Relaxed structures from a DFT study of S substituting for Si at the coincidence interface of Si-terminated NiSi2(111) with Si-terminated 3C-SiC(111)

They can include metastable forms and reference structures, such as a clean host or a free molecule. Learned potentials proposed many of the starting structures, and made any amorphous part.

A periodic cell (C52Ni36SSi123), relaxed in r2SCAN with the first 53 atoms held:
212
Lattice="11.424 0 0 -5.712 9.8935 0 0 0 22.908" pbc="T T T"
Ni 3.898 2.085 0.01
Ni 7.672 2.325 0.01
Ni 5.577 5.473 0.01
Ni 0.246 2.235 0.47
Ni -3.891 8.561 0.47
Ni 3.656 8.981 0.47
Ni -1.801 5.4 0.63
Ni 1.938 5.625 0.63
Ni -0.126 8.751 0.63
Si 2.005 0.93 0.915
Si 9.618 1.262 0.915
Si 5.524 7.69 0.915
Si 5.745 1.11 0.989
Si 3.809 4.361 0.989
Si 7.593 4.412 0.989
Si 0.129 4.414 1.189
Si -1.945 7.572 1.189
Si 1.827 7.79 1.189
Si -5.708 9.89 19.834
Si 3.042 0.821 20.099
Si 6.178 1.5 20.095
Si 9.194 2.215 20.099
Si 0.776 2.957 20.073
Si 3.931 3.791 20.095
Si 7.038 4.592 20.095
Si -1.379 5.365 20.126
Si 1.758 6.009 20.126
Si 4.911 6.846 20.099
Si -3.531 7.741 20.073
Si -0.368 8.403 20.126
Si 2.766 9.079 20.073
C 9.785 0.465 20.57
C 1.231 1.185 20.57
C 6.131 8.233 20.57
C 4.431 2.074 20.747
C 7.415 2.792 20.747
C -1.005 3.548 20.674
C 2.133 4.172 20.678
C 5.301 5.017 20.747
C -3.157 5.958 20.678
C 0.004 6.592 20.711
C 3.144 7.24 20.674
C -2.128 8.987 20.674
C 1.035 9.646 20.678
Si -5.708 9.89 22.236
Si 5.716 3.294 22.285
Si -1.512 3.404 22.504
Si 1.989 3.573 22.499
Si -3.604 6.383 22.499
Si 3.522 6.873 22.504
Si -1.999 9.499 22.504
Si 1.626 9.821 22.499
Si 0.004 6.592 22.613
Si 3.831 2.172 2.43
Si 7.63 2.224 2.431
Si 5.686 5.488 2.429
Si 0.047 2.204 2.691
Si -3.819 8.75 2.691
Si 3.782 8.824 2.691
Si -1.862 5.472 2.821
Si 1.907 5.536 2.821
Si -0.033 8.768 2.821
Ni 5.736 1.137 3.343
Ni 3.838 4.353 3.342
Ni 7.572 4.389 3.342
Ni 1.994 1.092 3.364
Ni 9.482 1.171 3.365
Ni 5.669 7.616 3.364
Ni 0.038 4.383 3.568
Ni -1.927 7.665 3.568
Ni 1.898 7.724 3.57
Si -5.71 9.888 4.049
Si 5.715 3.292 4.108
Si 7.618 0.038 4.198
Si -1.907 3.314 4.195
Si 1.945 3.271 4.199
Si 3.795 6.574 4.194
Si 7.581 6.567 4.197
Si -1.88 9.882 4.195
Si 0.003 6.59 4.325
Si 1.929 1.103 5.726
Si 5.7 1.104 5.686
Si 9.51 1.112 5.727
Si 3.828 4.405 5.686
Si 7.624 4.377 5.686
Si 5.713 7.673 5.726
Si 0.034 4.385 5.866
Si -1.921 7.673 5.866
Si 1.904 7.723 5.867
Ni -5.707 9.891 6.308
Ni 5.718 3.295 6.404
Ni 7.571 0.024 6.53
Ni -1.879 3.307 6.518
Ni 1.958 3.325 6.53
Ni 7.624 6.536 6.529
Ni 3.796 6.604 6.516
Ni -1.9 9.869 6.517
Ni 0.006 6.593 6.634
Si 3.842 2.179 7.17
Si 7.621 2.229 7.17
Si 5.689 5.476 7.169
Si 0.047 2.112 7.306
Si -3.897 8.797 7.307
Si 3.864 8.868 7.306
Si -1.931 5.452 7.377
Si 1.963 5.485 7.375
Si -0.016 8.841 7.377
Si 5.716 3.295 8.754
Si 7.512 0.022 8.899
Si -1.796 3.29 8.869
Si 1.985 3.376 8.898
Si 7.655 6.486 8.899
Si 3.766 6.684 8.868
Si -1.955 9.803 8.868
S 0.006 6.593 9.096
Ni 3.872 2.165 9.376
Ni 7.616 2.263 9.376
Ni 5.662 5.456 9.376
Ni 0.164 2.173 9.596
Ni -3.901 8.662 9.598
Ni 3.75 8.94 9.597
Ni -1.794 5.365 9.9
Ni 1.969 5.646 9.896
Ni -0.159 8.766 9.898
Si 2.176 1.024 10.311
Si 5.755 1.189 10.28
Si 9.451 1.363 10.311
Si 3.874 4.313 10.279
Si 7.521 4.382 10.279
Si 5.52 7.495 10.312
Si -5.708 9.889 10.319
Si 0.221 4.23 10.514
Si -2.147 7.587 10.514
Si 1.94 7.959 10.514
Si -1.346 5.312 12.431
Si 1.789 6.064 12.432
Si -0.43 8.403 12.431
Si 2.991 0.824 12.585
Si 6.114 1.489 12.592
Si 9.219 2.17 12.586
Si 0.801 3.119 12.604
Si 3.954 3.854 12.591
Si 7.082 4.541 12.592
Si 4.939 6.89 12.585
Si -3.403 7.64 12.604
Si 2.615 9.019 12.604
Si -5.708 9.89 12.652
C 0.004 6.593 13.052
C 9.643 0.413 13.218
C 1.258 1.336 13.218
C 4.36 2.06 13.169
C 7.464 2.737 13.169
C -0.966 3.532 13.18
C 2.188 4.325 13.186
C 5.325 5.087 13.169
C -3.051 5.835 13.186
C 3.14 7.283 13.18
C 6.249 8.135 13.218
C -2.162 8.963 13.179
C 0.876 9.617 13.186
Si 0.004 6.593 15.002
Si 9.651 0.462 15.094
Si 1.296 1.303 15.094
Si 4.379 2.042 15.082
Si 7.47 2.763 15.082
Si -0.92 3.551 15.064
Si 2.187 4.323 15.08
Si 5.3 5.079 15.082
Si -3.053 5.836 15.08
Si 3.101 7.313 15.065
Si 6.202 8.118 15.094
Si -2.168 8.914 15.064
Si 0.878 9.618 15.079
C 4.846 0.267 15.697
C 7.903 0.986 15.697
C -0.479 1.781 15.657
C 2.623 2.555 15.697
C 5.716 3.294 15.686
C 8.773 4.055 15.697
C 0.415 4.823 15.662
C 3.529 5.562 15.697
C 6.622 6.342 15.697
C -1.734 7.121 15.662
C 1.331 7.833 15.662
C 4.412 8.58 15.657
C -3.921 9.416 15.657
Si -0.476 1.777 17.532
Si 4.414 8.584 17.532
Si -3.926 9.415 17.532
Si 4.84 0.262 17.593
Si 7.909 0.982 17.588
Si 2.616 2.552 17.588
Si 5.716 3.294 17.592
Si 8.78 4.052 17.593
Si 0.413 4.82 17.577
Si 3.528 5.569 17.593
Si 6.622 6.35 17.588
Si -1.736 7.124 17.577
Si 1.334 7.833 17.577
C -5.708 9.89 18.008
C 3.086 0.797 18.19
C 6.154 1.515 18.204
C 9.194 2.265 18.19
C 0.825 3.036 18.169
C 3.956 3.805 18.204
C 7.038 4.563 18.204
C -1.34 5.343 18.209
C 1.758 6.053 18.209
C 4.869 6.821 18.19
C -3.487 7.659 18.169
C -0.406 8.381 18.209
C 2.673 9.082 18.169

A periodic cell (C52Ni36SSi123), relaxed in r2SCAN with the first 53 atoms held:
212
Lattice="11.424 0 0 -5.712 9.8935 0 0 0 22.908" pbc="T T T"
Ni 3.898 2.085 0.01
Ni 7.672 2.325 0.01
Ni 5.577 5.473 0.01
Ni 0.246 2.235 0.47
Ni -3.891 8.561 0.47
Ni 3.656 8.981 0.47
Ni -1.801 5.4 0.63
Ni 1.938 5.625 0.63
Ni -0.126 8.751 0.63
Si 2.005 0.93 0.915
Si 9.618 1.262 0.915
Si 5.524 7.69 0.915
Si 5.745 1.11 0.989
Si 3.809 4.361 0.989
Si 7.593 4.412 0.989
Si 0.129 4.414 1.189
Si -1.945 7.572 1.189
Si 1.827 7.79 1.189
Si -5.708 9.89 19.834
Si 3.042 0.821 20.099
Si 6.178 1.5 20.095
Si 9.194 2.215 20.099
Si 0.776 2.957 20.073
Si 3.931 3.791 20.095
Si 7.038 4.592 20.095
Si -1.379 5.365 20.126
Si 1.758 6.009 20.126
Si 4.911 6.846 20.099
Si -3.531 7.741 20.073
Si -0.368 8.403 20.126
Si 2.766 9.079 20.073
C 9.785 0.465 20.57
C 1.231 1.185 20.57
C 6.131 8.233 20.57
C 4.431 2.074 20.747
C 7.415 2.792 20.747
C -1.005 3.548 20.674
C 2.133 4.172 20.678
C 5.301 5.017 20.747
C -3.157 5.958 20.678
C 0.004 6.592 20.711
C 3.144 7.24 20.674
C -2.128 8.987 20.674
C 1.035 9.646 20.678
Si -5.708 9.89 22.236
Si 5.716 3.294 22.285
Si -1.512 3.404 22.504
Si 1.989 3.573 22.499
Si -3.604 6.383 22.499
Si 3.522 6.873 22.504
Si -1.999 9.499 22.504
Si 1.626 9.821 22.499
Si 0.004 6.592 22.613
Si 3.814 2.196 2.432
Si 7.61 2.247 2.427
Si 5.664 5.518 2.426
Si 0.024 2.236 2.697
Si -3.854 8.783 2.684
Si 3.745 8.869 2.688
Si -1.891 5.5 2.818
Si 1.881 5.563 2.823
Si -0.06 8.8 2.817
Ni 5.715 1.167 3.338
Ni 3.817 4.386 3.334
Ni 7.543 4.419 3.331
Ni 5.617 7.663 3.346
Ni 1.972 1.118 3.361
Ni 9.452 1.204 3.376
Ni -1.964 7.698 3.544
Ni 0.007 4.418 3.567
Ni 1.871 7.759 3.557
Si 11.398 0.039 4.066
Si 5.684 3.32 4.094
Si 7.526 6.612 4.144
Si 3.807 0.021 4.195
Si 7.588 0.069 4.211
Si 1.922 3.305 4.185
Si 9.486 3.35 4.192
Si 3.758 6.609 4.198
Si -0.028 6.63 4.302
Si 1.897 1.172 5.742
Si 5.668 1.157 5.682
Si 9.468 1.183 5.742
Si 7.579 4.444 5.67
Si 3.777 4.46 5.69
Si 5.629 7.765 5.703
Si -1.982 7.735 5.825
Si 1.851 7.777 5.849
Si -0.006 4.435 5.871
Ni -0.044 0.088 6.335
Ni 5.688 3.352 6.377
Ni 7.529 6.637 6.442
Ni 3.798 0.005 6.524
Ni -1.935 3.383 6.514
Ni 1.908 3.398 6.466
Ni 3.725 6.678 6.527
Ni 7.515 0.056 6.553
Ni -0.055 6.669 6.622
Si 3.824 2.22 7.149
Si 5.631 5.535 7.126
Si 7.573 2.285 7.157
Si -2.001 5.577 7.253
Si -3.946 8.864 7.282
Si 3.826 8.938 7.312
Si 0.002 2.217 7.368
Si 1.846 5.613 7.412
Si -0.058 8.839 7.444
Si 5.692 3.355 8.731
Si 7.445 6.622 8.795
Si 7.487 0.116 8.901
Si -1.782 3.391 8.872
Si 3.659 6.81 8.88
Si -2.013 9.863 8.856
Si -0.106 6.674 8.968
S 2.082 3.56 9.174
Ni 5.51 5.524 9.327
Ni 3.87 2.197 9.392
Ni 7.618 2.346 9.364
Ni -2.076 5.571 9.495
Ni -3.978 8.767 9.572
Ni 3.738 9.065 9.61
Ni -0.195 8.816 9.868
Ni 0.274 2.479 10.05
Ni 1.837 5.806 9.961
Si 7.405 4.49 10.225
Si 5.752 1.262 10.284
Si 9.465 1.502 10.349
Si 3.872 4.403 10.345
Si 5.478 7.561 10.307
Si -0.013 0.121 10.351
Si 2.199 1.029 10.421
Si -2.181 7.661 10.394
Si -0.215 4.692 10.511
Si 1.883 8.041 10.462
Si 1.79 6.042 12.432
Si -0.417 8.402 12.448
Si 0.798 2.982 12.511
Si 3.012 0.785 12.638
Si 6.126 1.49 12.598
Si 9.226 2.166 12.62
Si 3.95 3.829 12.608
Si 7.099 4.532 12.57
Si -1.237 5.257 12.579
Si 4.945 6.88 12.578
Si -3.364 7.615 12.578
Si 2.615 9.009 12.594
Si -5.693 9.863 12.673
C 2.156 4.271 13.137
C 0.039 6.608 13.112
C 9.649 0.395 13.225
C 4.371 2.043 13.188
C 7.473 2.738 13.175
C -0.918 3.472 13.222
C 5.335 5.074 13.164
C -3 5.807 13.162
C 3.142 7.269 13.168
C 6.274 8.102 13.21
C -2.139 8.928 13.194
C 0.886 9.618 13.191
C 1.279 1.272 13.27
Si 0.026 6.596 15.035
Si 9.659 0.446 15.099
Si 1.307 1.273 15.121
Si 4.389 2.029 15.095
Si 7.479 2.758 15.086
Si -0.893 3.516 15.089
Si 2.176 4.292 15.055
Si 5.308 5.065 15.076
Si -3.032 5.819 15.076
Si 3.108 7.3 15.057
Si 6.219 8.097 15.09
Si -2.156 8.89 15.079
Si 0.888 9.613 15.085
C 4.854 0.254 15.702
C 7.911 0.979 15.7
C -0.467 1.754 15.681
C 2.63 2.539 15.702
C 5.724 3.285 15.691
C 8.79 4.04 15.698
C 0.427 4.81 15.671
C 3.528 5.54 15.676
C 6.638 6.323 15.69
C -1.722 7.105 15.675
C 1.349 7.833 15.677
C 4.425 8.561 15.654
C -3.908 9.389 15.673
Si -0.47 1.762 17.544
Si 4.421 8.573 17.53
Si -3.919 9.4 17.541
Si 4.846 0.254 17.597
Si 7.915 0.976 17.591
Si 2.621 2.544 17.591
Si 5.721 3.288 17.595
Si 8.788 4.045 17.595
Si 0.423 4.811 17.582
Si 3.529 5.557 17.582
Si 6.63 6.339 17.586
Si -1.73 7.114 17.586
Si 1.345 7.83 17.585
C -5.702 9.876 18.012
C 3.09 0.789 18.192
C 6.158 1.51 18.206
C 9.199 2.258 18.194
C 0.83 3.028 18.173
C 3.96 3.799 18.204
C 7.044 4.556 18.205
C -1.333 5.335 18.213
C 1.764 6.048 18.21
C 4.872 6.81 18.183
C -3.482 7.647 18.174
C -0.401 8.374 18.213
C 2.682 9.078 18.172

A periodic cell (C52Ni36SSi123), relaxed in r2SCAN with the first 53 atoms held:
212
Lattice="11.424 0 0 -5.712 9.8935 0 0 0 22.908" pbc="T T T"
Ni 3.898 2.085 0.01
Ni 7.672 2.325 0.01
Ni 5.577 5.473 0.01
Ni 0.246 2.235 0.47
Ni -3.891 8.561 0.47
Ni 3.656 8.981 0.47
Ni -1.801 5.4 0.63
Ni 1.938 5.625 0.63
Ni -0.126 8.751 0.63
Si 2.005 0.93 0.915
Si 9.618 1.262 0.915
Si 5.524 7.69 0.915
Si 5.745 1.11 0.989
Si 3.809 4.361 0.989
Si 7.593 4.412 0.989
Si 0.129 4.414 1.189
Si -1.945 7.572 1.189
Si 1.827 7.79 1.189
Si -5.708 9.89 19.834
Si 3.042 0.821 20.099
Si 6.178 1.5 20.095
Si 9.194 2.215 20.099
Si 0.776 2.957 20.073
Si 3.931 3.791 20.095
Si 7.038 4.592 20.095
Si -1.379 5.365 20.126
Si 1.758 6.009 20.126
Si 4.911 6.846 20.099
Si -3.531 7.741 20.073
Si -0.368 8.403 20.126
Si 2.766 9.079 20.073
C 9.785 0.465 20.57
C 1.231 1.185 20.57
C 6.131 8.233 20.57
C 4.431 2.074 20.747
C 7.415 2.792 20.747
C -1.005 3.548 20.674
C 2.133 4.172 20.678
C 5.301 5.017 20.747
C -3.157 5.958 20.678
C 0.004 6.592 20.711
C 3.144 7.24 20.674
C -2.128 8.987 20.674
C 1.035 9.646 20.678
Si -5.708 9.89 22.236
Si 5.716 3.294 22.285
Si -1.512 3.404 22.504
Si 1.989 3.573 22.499
Si -3.604 6.383 22.499
Si 3.522 6.873 22.504
Si -1.999 9.499 22.504
Si 1.626 9.821 22.499
Si 0.004 6.592 22.613
Si 3.832 2.175 2.428
Si 7.628 2.224 2.428
Si 5.688 5.487 2.427
Si 0.047 2.199 2.698
Si -3.822 8.755 2.697
Si 3.788 8.827 2.697
Si -1.863 5.473 2.822
Si 1.907 5.535 2.822
Si -0.031 8.769 2.823
Ni 5.736 1.137 3.329
Ni 3.838 4.354 3.329
Ni 7.573 4.39 3.329
Ni 2.002 1.1 3.386
Ni 9.473 1.175 3.387
Ni 5.672 7.608 3.385
Ni 0.036 4.378 3.564
Ni -1.93 7.67 3.562
Ni 1.904 7.726 3.564
Si 5.715 3.292 4.106
Si -5.71 9.888 4.053
Si 7.605 0.039 4.213
Si -1.914 3.321 4.209
Si 1.953 3.283 4.214
Si 3.794 6.565 4.208
Si 7.587 6.556 4.212
Si -1.87 9.886 4.209
Si 0.003 6.591 4.308
Si 5.699 1.118 5.689
Si 3.839 4.401 5.688
Si 7.614 4.37 5.689
Si 1.948 1.122 5.756
Si 9.484 1.12 5.756
Si 5.719 7.647 5.755
Si 0.029 4.373 5.855
Si -1.929 7.684 5.854
Si 1.916 7.725 5.855
Ni -5.708 9.891 6.3
Ni 5.718 3.297 6.36
Ni -1.88 3.318 6.538
Ni 3.785 6.598 6.536
Ni -1.889 9.864 6.536
Ni 7.541 0.006 6.553
Ni 1.956 3.359 6.554
Ni 7.655 6.521 6.553
Ni 0.006 6.593 6.626
Si 3.894 2.211 7.222
Si 7.567 2.257 7.223
Si 5.691 5.417 7.222
Si 0.049 2.105 7.288
Si -3.904 8.798 7.288
Si 3.867 8.874 7.288
Si -1.864 5.471 7.428
Si 1.911 5.533 7.426
Si -0.031 8.773 7.426
Si 7.537 0.045 8.874
Si -1.825 3.276 8.859
Si 1.991 3.343 8.874
Si 7.621 6.496 8.874
Si 3.791 6.666 8.857
Si -1.952 9.836 8.857
Si 0.004 6.593 8.963
Ni 3.915 2.201 9.458
Ni 7.565 2.283 9.459
Ni 5.668 5.402 9.456
Ni 0.161 2.178 9.589
Ni -3.895 8.662 9.59
Ni 3.746 8.934 9.591
Ni -1.71 5.374 9.862
Ni 1.916 5.714 9.858
Ni -0.194 8.687 9.86
S 5.718 3.295 10.148
Si 2.172 1.026 10.303
Si 5.745 0.96 10.335
Si 9.452 1.359 10.305
Si 3.68 4.436 10.336
Si 7.723 4.489 10.337
Si 5.523 7.497 10.305
Si -5.708 9.889 10.313
Si 0.238 4.274 10.459
Si -2.119 7.547 10.459
Si 1.891 7.951 10.459
Si -1.344 5.313 12.436
Si 1.787 6.066 12.436
Si -0.43 8.4 12.435
Si 2.987 0.828 12.576
Si 6.112 1.47 12.605
Si 9.218 2.165 12.578
Si 0.796 3.135 12.585
Si 3.939 3.865 12.605
Si 7.099 4.549 12.606
Si 4.944 6.891 12.578
Si -3.386 7.635 12.585
Si 2.603 9.007 12.584
Si -5.707 9.89 12.638
C 0.004 6.593 13.052
C 9.638 0.406 13.205
C 1.255 1.343 13.205
C 4.355 2.065 13.158
C 7.462 2.731 13.158
C -0.968 3.533 13.169
C 2.177 4.333 13.199
C 5.332 5.088 13.159
C -3.039 5.841 13.199
C 3.141 7.28 13.169
C 6.257 8.134 13.205
C -2.159 8.965 13.168
C 0.876 9.603 13.198
Si 0.004 6.592 15.005
Si 9.649 0.459 15.084
Si 1.294 1.306 15.084
Si 4.378 2.043 15.079
Si 7.469 2.761 15.079
Si -0.922 3.549 15.059
Si 2.182 4.325 15.085
Si 5.302 5.079 15.079
Si -3.048 5.84 15.085
Si 3.103 7.312 15.059
Si 6.206 8.118 15.084
Si -2.168 8.916 15.058
Si 0.879 9.612 15.084
C -0.48 1.78 15.649
C 4.415 8.579 15.649
C -3.921 9.418 15.649
C 4.846 0.268 15.692
C 7.903 0.984 15.693
C 2.622 2.556 15.693
C 5.716 3.294 15.681
C 8.772 4.053 15.693
C 0.411 4.822 15.663
C 3.531 5.562 15.693
C 6.624 6.343 15.694
C -1.732 7.125 15.663
C 1.334 7.83 15.663
Si -0.476 1.776 17.528
Si 4.415 8.584 17.528
Si -3.927 9.416 17.527
Si 4.84 0.263 17.591
Si 7.91 0.981 17.587
Si 2.616 2.551 17.587
Si 5.716 3.294 17.591
Si 8.78 4.051 17.591
Si 0.411 4.82 17.578
Si 3.529 5.569 17.592
Si 6.622 6.351 17.587
Si -1.735 7.126 17.578
Si 1.336 7.831 17.578
C -5.708 9.89 18.005
C 3.085 0.797 18.187
C 6.154 1.515 18.202
C 9.194 2.265 18.188
C 0.825 3.035 18.167
C 3.956 3.805 18.202
C 7.038 4.564 18.202
C -1.341 5.344 18.209
C 1.758 6.052 18.209
C 4.869 6.822 18.188
C -3.487 7.66 18.167
C -0.405 8.382 18.209
C 2.674 9.082 18.167

A slab (C52Ni36SSi123), relaxed in r2SCAN with the first 53 atoms held:
212
Lattice="11.424 0 0 -5.712 9.8935 0 0 0 33.66" pbc="T T F"
Si -5.708 9.89 13.763
Si 3.042 0.821 14.028
Si 6.178 1.5 14.024
Si 9.194 2.215 14.028
Si 0.776 2.957 14.002
Si 3.931 3.791 14.024
Si 7.038 4.592 14.024
Si 4.911 6.846 14.028
Si -3.531 7.741 14.002
Si 2.766 9.078 14.002
Si -1.379 5.365 14.056
Si 1.758 6.009 14.056
Si -0.368 8.403 14.056
C 9.785 0.465 14.499
C 1.231 1.185 14.499
C 6.131 8.232 14.499
C -1.005 3.548 14.603
C 2.133 4.172 14.607
C -3.157 5.958 14.607
C 0.004 6.592 14.64
C 3.144 7.24 14.603
C -2.128 8.987 14.603
C 1.035 9.646 14.607
C 4.431 2.074 14.676
C 7.415 2.792 14.676
C 5.301 5.017 14.676
Si 5.716 3.294 16.214
Si -5.708 9.89 16.165
Si -1.512 3.404 16.433
Si 1.989 3.573 16.428
Si -3.604 6.382 16.428
Si 3.522 6.873 16.433
Si -1.999 9.499 16.433
Si 1.626 9.821 16.428
Si 0.004 6.592 16.542
Ni 3.898 2.085 16.847
Ni 7.672 2.324 16.847
Ni 5.577 5.473 16.847
Ni 0.246 2.234 17.307
Ni -3.891 8.561 17.307
Ni 3.656 8.981 17.307
Ni -1.802 5.4 17.468
Ni 1.938 5.625 17.468
Ni -0.126 8.751 17.468
Si 2.005 0.93 17.752
Si 5.745 1.109 17.826
Si 9.618 1.262 17.752
Si 3.809 4.361 17.826
Si 7.593 4.412 17.826
Si 5.524 7.69 17.752
Si 0.129 4.414 18.026
Si -1.945 7.572 18.026
Si 1.827 7.79 18.026
S -1.752 7.072 4.861
Si 0.022 0.008 6.442
Si 2.64 9.108 6.447
Si 3.08 0.758 6.522
Si 6.135 1.515 6.482
Si 9.215 2.291 6.451
Si 0.895 3.07 6.461
Si 3.96 3.802 6.513
Si 7.043 4.558 6.54
Si 1.756 6.082 6.521
Si 4.849 6.821 6.464
Si -1.345 5.458 6.577
Si -3.378 7.563 6.576
Si -0.524 8.273 6.583
C 9.668 0.5 7.028
C -0.894 3.623 6.973
C 6.228 8.094 6.966
C 0.835 9.581 6.988
C 1.316 1.286 7.057
C 4.391 2.023 7.099
C 7.467 2.771 7.087
C 2.202 4.319 7.095
C 5.287 5.064 7.098
C 3.089 7.344 7.06
C -3.081 5.815 7.201
C 0.026 6.587 7.196
C -2.191 8.895 7.177
Si 9.666 0.496 8.937
Si 6.188 8.108 8.947
Si 1.315 1.283 8.965
Si 4.395 2.029 9.01
Si 7.469 2.775 8.999
Si -0.889 3.579 8.955
Si 2.198 4.313 9.005
Si 5.28 5.069 9.01
Si 3.087 7.34 8.97
Si 0.868 9.608 8.975
Si -3.075 5.823 9.079
Si 0.021 6.588 9.075
Si -2.186 8.893 9.056
C -0.46 1.797 9.518
C 4.415 8.603 9.517
C 4.848 0.254 9.616
C 7.904 0.983 9.563
C 2.631 2.541 9.598
C 5.717 3.292 9.612
C 8.79 4.046 9.613
C 0.435 4.811 9.618
C 3.52 5.577 9.602
C 6.599 6.347 9.612
C -1.744 7.107 9.647
C 1.338 7.854 9.613
C -3.943 9.399 9.561
Si -0.471 1.782 11.431
Si 4.418 8.596 11.431
Si 4.845 0.259 11.525
Si 7.912 0.979 11.493
Si 2.618 2.544 11.507
Si 5.717 3.294 11.521
Si 8.788 4.044 11.523
Si 0.421 4.807 11.529
Si 3.523 5.575 11.515
Si 6.608 6.357 11.518
Si -1.743 7.12 11.545
Si 1.343 7.847 11.526
Si -3.941 9.412 11.453
C -0.001 0.004 11.917
C 3.085 0.789 12.099
C 6.16 1.513 12.118
C 9.198 2.26 12.093
C 0.83 3.027 12.09
C 3.953 3.806 12.117
C 7.04 4.567 12.118
C -1.336 5.336 12.142
C 1.757 6.057 12.134
C 4.859 6.83 12.1
C -3.497 7.66 12.096
C -0.404 8.38 12.142
C 2.681 9.089 12.083
Si 3.835 2.171 19.272
Si 7.633 2.23 19.263
Si 5.683 5.488 19.274
Si 0.056 2.21 19.525
Si -3.816 8.747 19.528
Si 3.784 8.828 19.525
Si -1.872 5.473 19.665
Si 1.918 5.531 19.667
Si -0.029 8.783 19.665
Ni 1.983 1.082 20.194
Ni 5.747 1.164 20.185
Ni 9.501 1.175 20.174
Ni 3.851 4.34 20.195
Ni 7.552 4.386 20.184
Ni 5.662 7.637 20.194
Ni 0.035 4.374 20.398
Ni -1.933 7.678 20.403
Ni 1.915 7.735 20.398
Si 0.001 0.002 20.912
Si 3.846 0.018 21.032
Si 7.63 0.062 21.025
Si 1.954 3.261 21.041
Si 9.493 3.315 21.027
Si 3.809 6.558 21.042
Si 7.564 6.569 21.027
Si 5.715 3.298 21.063
Si 0.006 6.595 21.107
Si 1.947 1.102 22.549
Si 9.504 1.13 22.526
Si 5.706 7.662 22.549
Si 5.726 1.138 22.553
Si 3.842 4.369 22.573
Si 7.582 4.389 22.551
Si 0.013 4.393 22.681
Si -1.908 7.693 22.687
Si 1.911 7.708 22.681
Ni -0.003 0.005 23.227
Ni 3.841 0.027 23.342
Ni 7.62 0.039 23.348
Ni 9.494 3.308 23.343
Ni 7.591 6.57 23.344
Ni 1.937 3.285 23.368
Ni 5.719 3.298 23.416
Ni 0.011 6.595 23.405
Ni 3.817 6.567 23.362
Si -0.004 2.193 24.098
Si -3.796 8.792 24.089
Si 3.816 8.801 24.097
Si 3.821 2.18 24.209
Si 7.619 2.209 24.186
Si -1.916 5.517 24.165
Si 1.901 5.491 24.185
Si 5.725 5.499 24.208
Si -0.002 8.802 24.165
Si 11.414 0.01 25.637
Si 7.626 0.028 25.715
Si 1.929 3.298 25.736
Si 9.506 3.29 25.713
Si 3.817 6.576 25.735
Si 5.714 3.301 25.771
Si -3.776 6.606 25.785
Si -0.037 6.621 25.826
Si -1.888 9.863 25.787
Ni -3.868 8.834 26.305
Ni 0.003 2.196 26.374
Ni -1.905 5.432 26.389
Ni 1.925 5.484 26.441
Ni 0.067 8.835 26.391
Ni 3.817 8.794 26.373
Ni 3.813 2.215 26.474
Ni 7.619 2.204 26.475
Ni 5.7 5.489 26.473
Si 1.909 1.066 27.105
Si 9.537 1.092 27.087
Si -0.01 4.407 27.115
Si 1.896 7.698 27.117
Si 5.744 7.711 27.102
Si 5.702 1.079 27.169
Si 3.81 4.398 27.164
Si 7.631 4.426 27.17
